Relaxed structures: Fm-3m Mg2Sn(110) on R-3m Ba3Nb2O8(01-12)

3 cells of Mg2Sn(110) on 2 of Ba3Nb2O8(01-12), with [1-1-2] along [01-1-1]; the film is strained by +2.9% and −4.1% in the plane and +0.7% along its normal. The learned potential PET-MAD placed the film on the substrate, for up to three pairs of terminations. DFT then relaxed up to 6 Å on each side of the interface, with the rest of the substrate held and the rest of the film rigid, and the same atoms of each slab alone.

The interface (24 Ba, 60 Mg, 16 Nb, 64 O and 30 Sn atoms), relaxed in r2SCAN+rVV10:
194
Lattice="0 7.9162 0 -12.0121 0 0 0 0 56" pbc="T T F"
O -6.554 5.894 6.804
O -0.548 5.894 6.804
Ba -8.877 4.947 7.38
Ba -2.871 4.947 7.38
O -6.55 0.849 7.771
O -0.544 0.849 7.771
Nb -6.055 7.051 8.138
Nb -0.049 7.051 8.138
O -10.221 6.821 8.606
O -4.215 6.821 8.606
O -10.353 3.398 8.969
O -4.346 3.398 8.969
O -7.542 3.59 9.101
O -1.536 3.59 9.101
Ba -8.752 1.135 9.247
Ba -2.746 1.135 9.247
O -7.221 6.671 9.549
O -1.215 6.671 9.549
Nb -11.928 3.256 9.953
Nb -5.923 3.256 9.953
O -6.07 1.651 10.851
O -0.064 1.651 10.851
Ba -8.991 5.156 10.996
Ba -2.985 5.156 10.996
O -11.775 4.549 11.269
O -5.769 4.549 11.269
O -9.079 7.822 11.605
O -3.073 7.822 11.605
Ba -6.01 7.215 11.96
Ba -0.004 7.215 11.96
O -8.968 2.883 12.161
O -2.962 2.883 12.161
Nb -9.009 1.216 12.926
Nb -3.003 1.216 12.926
O -10.517 5.683 13.638
O -7.501 5.683 13.638
O -4.511 5.683 13.638
O -1.495 5.683 13.638
Ba -6.006 3.359 13.81
Ba 0 3.359 13.81
O -10.517 1.036 13.982
O -7.501 1.036 13.982
O -4.511 1.036 13.982
O -1.495 1.036 13.982
Nb -9.009 5.503 14.694
Nb -3.003 5.503 14.694
O -9.009 3.849 15.5
O -3.003 3.849 15.5
Ba -6.006 7.45 15.674
Ba 0 7.45 15.674
O -9.009 6.827 15.986
O -3.003 6.827 15.986
O -6.006 2.17 16.31
O 0 2.17 16.31
Ba -9.009 1.547 16.622
Ba -3.003 1.547 16.622
O -6.006 5.148 16.796
O 0 5.148 16.796
Nb -6.006 3.494 17.602
Nb 0 3.494 17.602
O -10.504 0.045 18.314
O -7.514 0.045 18.314
O -4.498 0.045 18.314
O -1.508 0.045 18.314
Ba -9.009 5.638 18.486
Ba -3.003 5.638 18.486
O -10.504 3.314 18.658
O -7.514 3.314 18.658
O -4.498 3.314 18.658
O -1.508 3.314 18.658
Nb -6.006 7.781 19.37
Nb 0 7.781 19.37
O -5.948 6.075 20.013
O -0.167 6.116 20.124
Ba -9.048 1.707 20.292
Ba -2.991 1.815 20.36
O -11.938 1.178 20.702
O -6.032 1.147 20.751
O -9.184 7.086 20.754
O -3.173 4.435 21.023
O -9.027 4.311 21.148
Ba -6.123 3.884 21.222
Ba -0.016 3.862 21.4
O -3.046 7.385 21.515
Nb -9.12 5.882 22.157
Nb -3.105 5.736 22.333
O -1.811 2.083 22.85
O -7.457 5.83 23.009
Ba -0.203 7.832 23.041
O -10.736 5.558 23.06
Ba -5.884 0.103 23.174
O -9.394 0.017 23.343
O -1.521 5.474 23.266
O -4.67 5.671 23.319
O -7.696 2.365 23.367
O -4.607 2.649 23.362
O -10.779 2.48 23.702
Nb -9.208 1.63 24.148
Nb -3.041 2.108 24.21
O -3.444 0.353 24.704
Ba -6.317 4.241 24.656
Ba -11.955 4.43 25.112
O -2.184 3.121 25.547
O -8.942 1.316 26.012
Mg -3.615 7.797 26.662
Sn -0.775 7.804 27.119
Mg -9.829 7.873 27.122
Sn -8.921 5.092 27.27
Mg -8.005 2.332 27.432
Sn -5.073 2.312 27.404
Mg -2.14 2.516 27.422
Mg -6.167 4.795 28.032
Mg -11.442 5.804 28.503
Mg -2.074 6.57 29.647
Mg -11.96 1.098 29.687
Sn -0.969 3.799 29.747
Sn -4.916 6.499 29.734
Sn -9.019 1.064 29.798
Mg -6.048 1.177 29.818
Mg -9.879 3.697 29.805
Mg -3.927 3.736 29.828
Mg -7.99 6.392 29.786
Mg -7.957 2.428 32.187
Sn -4.973 2.451 32.187
Mg -1.989 2.473 32.188
Mg -11.961 5.067 32.187
Sn -8.977 5.089 32.187
Mg -5.993 5.112 32.188
Mg -3.953 7.706 32.187
Sn -0.969 7.728 32.187
Mg -9.997 7.751 32.188
Mg -11.961 1.109 34.586
Sn -8.977 1.131 34.586
Mg -5.993 1.154 34.587
Mg -3.953 3.747 34.586
Mg -9.997 3.792 34.587
Sn -0.969 3.77 34.586
Mg -7.957 6.386 34.586
Sn -4.973 6.409 34.586
Mg -1.989 6.431 34.587
Mg -7.957 2.428 36.985
Sn -4.973 2.451 36.985
Mg -1.989 2.473 36.987
Mg -11.961 5.067 36.985
Sn -8.977 5.089 36.985
Mg -5.993 5.112 36.987
Mg -3.953 7.706 36.985
Sn -0.969 7.728 36.985
Mg -9.997 7.751 36.987
Mg -11.961 1.109 39.384
Sn -8.977 1.131 39.384
Mg -5.993 1.154 39.386
Mg -3.953 3.747 39.384
Mg -9.997 3.792 39.386
Sn -0.969 3.77 39.384
Mg -7.957 6.386 39.384
Sn -4.973 6.409 39.384
Mg -1.989 6.431 39.386
Mg -7.957 2.428 41.784
Sn -4.973 2.451 41.784
Mg -1.989 2.473 41.785
Mg -11.961 5.067 41.784
Sn -8.977 5.089 41.784
Mg -5.993 5.112 41.785
Mg -3.953 7.706 41.784
Sn -0.969 7.728 41.784
Mg -9.997 7.751 41.785
Mg -11.961 1.109 44.183
Sn -8.977 1.131 44.183
Mg -5.993 1.154 44.184
Mg -3.953 3.747 44.183
Mg -9.997 3.792 44.184
Sn -0.969 3.77 44.183
Mg -7.957 6.386 44.183
Sn -4.973 6.409 44.183
Mg -1.989 6.431 44.184
Mg -7.985 2.392 46.624
Sn -4.973 2.451 46.586
Mg -1.956 2.507 46.623
Mg -11.989 5.031 46.624
Sn -8.977 5.09 46.586
Mg -5.96 5.146 46.623
Mg -3.981 7.67 46.624
Sn -0.969 7.729 46.586
Mg -9.964 7.785 46.623
Mg -6.092 1.068 48.829
Mg -11.853 1.199 48.817
Mg -10.096 3.707 48.829
Mg -3.845 3.837 48.817
Mg -2.088 6.346 48.829
Mg -7.849 6.476 48.817
Sn -8.974 1.131 49.111
Sn -0.966 3.77 49.111
Sn -4.97 6.409 49.111

The strained slab of Fm-3m Mg2Sn(110) alone (60 Mg and 30 Sn atoms), relaxed in r2SCAN+rVV10:
90
Lattice="0 7.9162 0 -12.0121 0 0 0 0 35.84" pbc="T T F"
Sn -5.03 2.558 6.986
Sn -9.035 5.196 6.986
Sn -1.026 7.835 6.986
Mg -2.152 2.49 7.254
Mg -7.908 2.626 7.257
Mg -6.157 5.129 7.254
Mg -11.912 5.265 7.257
Mg -10.161 7.768 7.254
Mg -3.904 7.904 7.257
Sn -9.036 1.238 9.491
Mg -0.033 1.176 9.487
Mg -6.026 1.3 9.486
Mg -4.037 3.814 9.487
Mg -10.03 3.939 9.486
Sn -1.028 3.876 9.491
Mg -8.041 6.453 9.487
Sn -5.032 6.515 9.491
Mg -2.022 6.577 9.486
Mg -8.017 2.534 11.922
Sn -5.033 2.557 11.922
Mg -2.049 2.58 11.923
Sn -9.037 5.196 11.922
Mg -6.053 5.218 11.923
Mg -0.009 5.173 11.922
Mg -4.013 7.812 11.922
Sn -1.029 7.835 11.922
Mg -10.057 7.857 11.923
Sn -9.037 1.238 14.321
Mg -0.009 1.215 14.321
Mg -6.053 1.26 14.322
Mg -10.057 3.899 14.322
Mg -4.013 3.854 14.321
Sn -1.029 3.877 14.321
Mg -8.017 6.493 14.321
Sn -5.033 6.515 14.321
Mg -2.049 6.538 14.322
Mg -8.017 2.534 16.72
Sn -5.033 2.557 16.72
Mg -2.049 2.58 16.722
Sn -9.037 5.196 16.72
Mg -6.053 5.218 16.722
Mg -0.009 5.173 16.72
Mg -4.013 7.812 16.72
Sn -1.029 7.835 16.72
Mg -10.057 7.857 16.722
Sn -9.037 1.238 19.119
Mg -0.009 1.215 19.119
Mg -6.053 1.26 19.121
Mg -10.057 3.899 19.121
Mg -4.013 3.854 19.119
Sn -1.029 3.877 19.119
Mg -8.017 6.493 19.119
Sn -5.033 6.515 19.119
Mg -2.049 6.538 19.121
Mg -8.017 2.534 21.518
Sn -5.033 2.557 21.519
Mg -2.049 2.58 21.52
Sn -9.037 5.196 21.519
Mg -6.053 5.218 21.52
Mg -0.009 5.173 21.518
Mg -4.013 7.812 21.518
Sn -1.029 7.835 21.519
Mg -10.057 7.857 21.52
Sn -9.037 1.238 23.918
Mg -0.009 1.215 23.918
Mg -6.053 1.26 23.919
Mg -10.057 3.899 23.919
Mg -4.013 3.854 23.918
Sn -1.029 3.877 23.918
Mg -8.017 6.493 23.918
Sn -5.033 6.515 23.918
Mg -2.049 6.538 23.919
Sn -5.033 2.558 26.321
Sn -9.037 5.197 26.321
Sn -1.029 7.835 26.321
Mg -8.045 2.499 26.359
Mg -2.016 2.614 26.358
Mg -0.037 5.137 26.359
Mg -6.02 5.253 26.358
Mg -4.041 7.776 26.359
Mg -10.024 7.891 26.358
Mg -6.152 1.175 28.564
Mg -11.913 1.305 28.552
Mg -10.156 3.814 28.564
Mg -3.905 3.944 28.552
Mg -2.148 6.452 28.564
Mg -7.909 6.582 28.552
Sn -9.034 1.238 28.846
Sn -1.026 3.876 28.846
Sn -5.03 6.515 28.846
